Relaxed crystal structures

La2Mg16Al (R3m), relaxed in r2SCAN:
{"group": "R3m", "cell": {"a": 10.263, "c": 15.171}, "sites": [["La", "3a", 0, 0, 0], ["La", "3a", 0, 0, 0.346], ["Mg", "3a", 0, 0, 0.5845], ["Mg", "9b", 0.1642, 0.8358, 0.161], ["Mg", "9b", 0.1678, 0.8322, 0.5077], ["Mg", "9b", 0.1684, 0.8316, 0.8545], ["Mg", "18c", 0.0351, 0.3684, 0.3413], ["Al", "3a", 0, 0, 0.7769]]}

Sr6Mg19Al4 (F-43m), relaxed in r2SCAN:
{"group": "F-43m", "cell": {"a": 14.592}, "sites": [["Sr", "24f", 0.2041, 0, 0], ["Mg", "4b", 0.5, 0.5, 0.5], ["Mg", "24g", 0.0047, 0.25, 0.25], ["Mg", "16e", 0.3759, 0.3759, 0.3759], ["Mg", "16e", 0.6217, 0.6217, 0.6217], ["Mg", "16e", 0.8253, 0.8253, 0.8253], ["Al", "16e", 0.1797, 0.1797, 0.1797]]}

Ca6Mg19Al4 (F-43m), relaxed in r2SCAN:
{"group": "F-43m", "cell": {"a": 14.269}, "sites": [["Ca", "24f", 0.2012, 0, 0], ["Mg", "4b", 0.5, 0.5, 0.5], ["Mg", "24g", 0.0042, 0.25, 0.25], ["Mg", "16e", 0.3773, 0.3773, 0.3773], ["Mg", "16e", 0.6207, 0.6207, 0.6207], ["Mg", "16e", 0.8278, 0.8278, 0.8278], ["Al", "16e", 0.1775, 0.1775, 0.1775]]}

Ba6Mg19Al4 (F-43m), relaxed in r2SCAN:
{"group": "F-43m", "cell": {"a": 14.895}, "sites": [["Ba", "24f", 0.2075, 0, 0], ["Mg", "4b", 0.5, 0.5, 0.5], ["Mg", "24g", 0.0051, 0.25, 0.25], ["Mg", "16e", 0.3745, 0.3745, 0.3745], ["Mg", "16e", 0.6227, 0.6227, 0.6227], ["Mg", "16e", 0.8231, 0.8231, 0.8231], ["Al", "16e", 0.1817, 0.1817, 0.1817]]}

Ba6Mg19Al4 (F-43m), relaxed in BEEF-vdW:
{"group": "F-43m", "cell": {"a": 14.915}, "sites": [["Ba", "24f", 0.2072, 0, 0], ["Mg", "4b", 0.5, 0.5, 0.5], ["Mg", "24g", 0.0045, 0.25, 0.25], ["Mg", "16e", 0.3755, 0.3755, 0.3755], ["Mg", "16e", 0.6218, 0.6218, 0.6218], ["Mg", "16e", 0.8239, 0.8239, 0.8239], ["Al", "16e", 0.1811, 0.1811, 0.1811]]}

Ba6Mg21Al2 (I4/mmm), relaxed in r2SCAN:
{"group": "I4/mmm", "cell": {"a": 10.682, "c": 14.916}, "sites": [["Ba", "4e", 0, 0, 0.2238], ["Ba", "8h", 0.204, 0.204, 0], ["Mg", "2b", 0, 0, 0.5], ["Al", "4c", 0, 0.5, 0], ["Mg", "8f", 0.25, 0.25, 0.25], ["Mg", "16n", 0, 0.3554, 0.1749], ["Mg", "16n", 0, 0.2557, 0.3831]]}

Sc3Mg8Al (P-3m1), relaxed in r2SCAN:
{"group": "P-3m1", "cell": {"a": 6.329, "c": 15.452}, "sites": [["Al", "2d", "1/3", "2/3", 0.0794], ["Sc", "6i", 0.8292, 0.1708, 0.0796], ["Mg", "2d", "2/3", "1/3", 0.2531], ["Mg", "6i", 0.1672, 0.8328, 0.2463], ["Mg", "2d", "1/3", "2/3", 0.4148], ["Mg", "6i", 0.8335, 0.1665, 0.4167]]}

Sc5Mg12Al (P31m), relaxed in r2SCAN:
{"group": "P31m", "cell": {"a": 5.541, "c": 15.449}, "sites": [["Al", "1a", 0, 0, -0.0039], ["Sc", "2b", "1/3", "2/3", -0.0016], ["Sc", "3c", 0.3202, 0, 0.1591], ["Mg", "1a", 0, 0, 0.3331], ["Mg", "2b", "1/3", "2/3", 0.3309], ["Mg", "3c", 0.3335, 0, 0.4993], ["Mg", "1a", 0, 0, 0.665], ["Mg", "2b", "1/3", "2/3", 0.6655], ["Mg", "3c", 0.3237, 0, 0.8324]]}

La6Mg19Al4 (F-43m), relaxed in r2SCAN:
{"group": "F-43m", "cell": {"a": 14.292}, "sites": [["La", "24f", 0.2007, 0, 0], ["Mg", "4b", 0.5, 0.5, 0.5], ["Mg", "24g", 0.0043, 0.25, 0.25], ["Mg", "16e", 0.3757, 0.3757, 0.3757], ["Mg", "16e", 0.6212, 0.6212, 0.6212], ["Mg", "16e", 0.8274, 0.8274, 0.8274], ["Al", "16e", 0.174, 0.174, 0.174]]}

Ba6Mg19Al4 (I4/mmm), relaxed in r2SCAN:
{"group": "I4/mmm", "cell": {"a": 10.412, "c": 15.192}, "sites": [["Ba", "4e", 0, 0, 0.197], ["Ba", "8h", 0.2183, 0.2183, 0], ["Mg", "2b", 0, 0, 0.5], ["Mg", "4c", 0, 0.5, 0], ["Al", "8f", 0.25, 0.25, 0.25], ["Mg", "16n", 0, 0.3514, 0.1774], ["Mg", "16n", 0, 0.2414, 0.3671]]}

Ra6Mg19Al4 (F-43m), relaxed in r2SCAN:
{"group": "F-43m", "cell": {"a": 15.083}, "sites": [["Ra", "24f", 0.2061, 0, 0], ["Mg", "4b", 0.5, 0.5, 0.5], ["Mg", "24g", 0.0055, 0.25, 0.25], ["Mg", "16e", 0.3737, 0.3737, 0.3737], ["Mg", "16e", 0.623, 0.623, 0.623], ["Mg", "16e", 0.822, 0.822, 0.822], ["Al", "16e", 0.1828, 0.1828, 0.1828]]}

Ba6Mg19Al4 (Immm), relaxed in r2SCAN:
{"group": "Immm", "cell": {"a": 10.562, "b": 10.474, "c": 14.88}, "sites": [["Ba", "4i", 0, 0, 0.2066], ["Ba", "8n", 0.2036, 0.2112, 0], ["Mg", "2c", 0.5, 0.5, 0], ["Mg", "2b", 0, 0.5, 0.5], ["Mg", "2d", 0.5, 0, 0.5], ["Mg", "8k", 0.25, 0.25, 0.25], ["Al", "8l", 0, 0.363, 0.1766], ["Mg", "8m", 0.3566, 0, 0.1807], ["Mg", "8l", 0, 0.2458, 0.3758], ["Mg", "8m", 0.2478, 0, 0.3763]]}

Ba6Mg19Al4 (R3m), relaxed in r2SCAN:
{"group": "R3m", "cell": {"a": 10.508, "c": 25.796}, "sites": [["Ba", "9b", 0.1409, 0.8591, 0.069], ["Ba", "9b", 0.8627, 0.1373, 0.9302], ["Mg", "3a", 0, 0, 0.4988], ["Mg", "9b", 0.8323, 0.1677, 0.1686], ["Mg", "9b", 0.164, 0.836, 0.332], ["Mg", "3a", 0, 0, 0.1794], ["Al", "3a", 0, 0, 0.8224], ["Al", "9b", 0.2413, 0.7587, 0.9414], ["Mg", "9b", 0.7635, 0.2365, 0.0607], ["Mg", "3a", 0, 0, 0.3737], ["Mg", "3a", 0, 0, 0.6219], ["Mg", "9b", 0.5014, 0.4986, 0.8759], ["Mg", "9b", 0.4994, 0.5006, 0.1268]]}

Ba6Mg19Al5 (F-43m), relaxed in r2SCAN:
{"group": "F-43m", "cell": {"a": 15.071}, "sites": [["Ba", "24f", 0.2184, 0, 0], ["Mg", "4b", 0.5, 0.5, 0.5], ["Mg", "24g", 0.0055, 0.25, 0.25], ["Mg", "16e", 0.3726, 0.3726, 0.3726], ["Mg", "16e", 0.6244, 0.6244, 0.6244], ["Mg", "16e", 0.8237, 0.8237, 0.8237], ["Al", "16e", 0.1824, 0.1824, 0.1824], ["Al", "4a", 0, 0, 0]]}
